Relaxed structures: Fm-3m NaF(100) on P4/nmm Ba2OTe(001)

5 cells of NaF(100) on 2 of Ba2OTe(001), with [031] along [110]; the film is strained by −0.8% and −0.8% in the plane and +0.5% along its normal. The learned potential PET-MAD placed the film on the substrate, for up to three pairs of terminations. DFT then relaxed up to 6 Å on each side of the interface, with the rest of the substrate held and the rest of the film rigid, and the same atoms of each slab alone.

The interface (16 Ba, 40 F, 40 Na, 8 O and 8 Te atoms), relaxed in r2SCAN+rVV10:
112
Lattice="5.0417 5.0417 0 -5.0417 5.0417 0 0 0 50.4" pbc="T T F"
Ba 0.003 2.524 7.446
Ba 0.003 7.565 7.446
Te -2.519 5.045 7.767
Te 2.523 5.045 7.767
O 0.005 2.526 9.826
O 0.005 7.567 9.826
Ba 2.514 2.521 10.727
Ba -0.006 5.042 10.732
Ba 5.036 5.042 10.732
Ba 2.514 7.563 10.727
O -2.521 5.042 11.608
O 2.521 5.042 11.608
Te 0 2.521 13.693
Te 0 7.563 13.693
Ba -2.521 5.042 14.047
Ba 2.521 5.042 14.047
Ba 0 2.521 17.361
Ba 0 7.563 17.361
Te -2.521 5.042 17.715
Te 2.521 5.042 17.715
O 0 2.521 19.8
O 0 7.563 19.8
Ba 2.509 2.52 20.692
Ba -0.013 5.052 20.689
Ba 2.522 7.554 20.694
Ba -0.005 10.069 20.692
O -2.532 5.035 21.597
O 2.509 5.034 21.598
Te -0.013 7.555 23.537
Te -0.014 2.51 23.738
Ba -2.535 5.034 23.995
Ba 2.505 5.031 23.995
Na -0.051 7.563 26.648
F -3.046 3.64 26.799
F 3.869 4.568 26.79
F 1.06 5.515 26.807
F -2.098 6.449 26.794
Na -4.202 5.578 26.948
Na 1.929 3.415 26.956
Na -0.948 4.512 26.97
Na 2.995 6.67 26.961
F -0.059 2.522 27.216
F -0.058 7.563 29.093
Na -3.087 3.538 29.176
F 1.975 3.524 29.236
Na 3.967 4.535 29.168
F -1.061 4.555 29.241
F -4.097 5.53 29.232
Na 0.958 5.549 29.175
Na -2.073 6.548 29.176
F 2.951 6.56 29.237
Na -0.059 2.52 29.354
F -3.086 3.523 31.502
Na 1.966 3.536 31.52
Na -1.074 4.545 31.522
F 3.981 4.535 31.5
Na -4.085 5.538 31.519
F 0.943 5.548 31.502
Na 2.959 6.548 31.521
F -2.074 6.56 31.503
Na -0.06 7.562 31.482
F -0.058 2.521 31.563
Na -0.059 2.52 33.811
Na -3.084 3.528 33.811
F 1.958 3.528 33.811
F -1.067 4.537 33.811
Na 3.974 4.537 33.811
F -4.092 5.545 33.811
Na 0.949 5.545 33.811
Na -2.076 6.553 33.811
F 2.966 6.553 33.811
F -0.059 7.562 33.811
F -0.059 2.52 36.096
F -3.084 3.528 36.096
Na 1.958 3.528 36.096
Na -1.067 4.537 36.096
F 3.974 4.537 36.096
Na -4.092 5.545 36.096
F 0.949 5.545 36.096
F -2.076 6.553 36.096
Na 2.966 6.553 36.096
Na -0.059 7.562 36.096
Na -0.059 2.52 38.381
Na -3.084 3.528 38.381
F 1.958 3.528 38.381
F -1.067 4.537 38.381
Na 3.974 4.537 38.381
F -4.092 5.545 38.381
Na 0.949 5.545 38.381
Na -2.076 6.553 38.381
F 2.966 6.553 38.381
F -0.059 7.562 38.381
F -0.052 2.524 40.675
F -3.077 3.532 40.675
Na 1.963 3.532 40.682
Na -1.062 4.54 40.682
F 3.981 4.54 40.675
Na -4.087 5.548 40.682
F 0.956 5.549 40.675
F -2.069 6.557 40.675
Na 2.971 6.557 40.682
Na -0.053 7.565 40.682
Na -0.059 2.518 42.962
Na -3.084 3.526 42.962
F 1.958 3.527 42.998
F -1.067 4.535 42.998
Na 3.974 4.534 42.962
F -4.092 5.543 42.998
Na 0.949 5.543 42.962
Na -2.076 6.551 42.962
F 2.966 6.552 42.998
F -0.059 7.56 42.998

The strained slab of Fm-3m NaF(100) alone (40 F and 40 Na atoms), relaxed in r2SCAN+rVV10:
80
Lattice="5.0417 5.0417 0 -5.0417 5.0417 0 0 0 30.24" pbc="T T F"
F -0.064 2.514 7.086
F -3.089 3.523 7.084
Na 1.951 3.522 7.104
Na -1.071 4.532 7.101
F 3.97 4.531 7.084
Na -4.098 5.539 7.1
F 0.945 5.539 7.084
F -2.081 6.548 7.085
Na 2.962 6.547 7.1
Na -0.064 7.555 7.098
Na -0.063 2.516 9.393
Na -3.089 3.524 9.387
F 1.953 3.524 9.393
F -1.071 4.533 9.392
Na 3.97 4.533 9.388
F -4.097 5.541 9.393
Na 0.945 5.541 9.388
Na -2.081 6.548 9.388
F 2.961 6.549 9.392
F -0.064 7.557 9.391
F -0.061 2.517 11.689
F -3.086 3.524 11.688
Na 1.955 3.525 11.689
Na -1.069 4.534 11.69
F 3.972 4.533 11.688
Na -4.095 5.541 11.688
F 0.947 5.541 11.689
F -2.078 6.55 11.689
Na 2.964 6.55 11.689
Na -0.061 7.558 11.688
Na -0.061 2.517 13.985
Na -3.086 3.525 13.985
F 1.956 3.525 13.985
F -1.069 4.533 13.985
Na 3.972 4.533 13.985
F -4.094 5.542 13.985
Na 0.947 5.542 13.985
Na -2.078 6.55 13.985
F 2.964 6.55 13.985
F -0.061 7.558 13.985
F -0.061 2.517 16.27
F -3.086 3.525 16.27
Na 1.956 3.525 16.27
Na -1.069 4.533 16.27
F 3.972 4.533 16.27
Na -4.094 5.542 16.27
F 0.947 5.542 16.27
F -2.078 6.55 16.27
Na 2.964 6.55 16.27
Na -0.061 7.558 16.27
Na -0.061 2.517 18.554
Na -3.086 3.525 18.554
F 1.956 3.525 18.554
F -1.069 4.533 18.554
Na 3.972 4.533 18.554
F -4.094 5.542 18.554
Na 0.947 5.542 18.554
Na -2.078 6.55 18.554
F 2.964 6.55 18.554
F -0.061 7.558 18.554
F -0.055 2.52 20.848
F -3.08 3.529 20.848
F 3.979 4.537 20.848
F 0.954 5.545 20.848
F -2.071 6.554 20.848
Na 1.961 3.528 20.855
Na -1.064 4.537 20.855
Na -4.089 5.545 20.855
Na 2.969 6.553 20.855
Na -0.056 7.562 20.855
Na -0.061 2.514 23.135
Na -3.086 3.523 23.135
Na 3.972 4.531 23.135
Na 0.947 5.54 23.135
Na -2.078 6.548 23.135
F 1.956 3.523 23.172
F -1.069 4.532 23.172
F -4.094 5.54 23.172
F 2.964 6.548 23.172
F -0.061 7.557 23.172
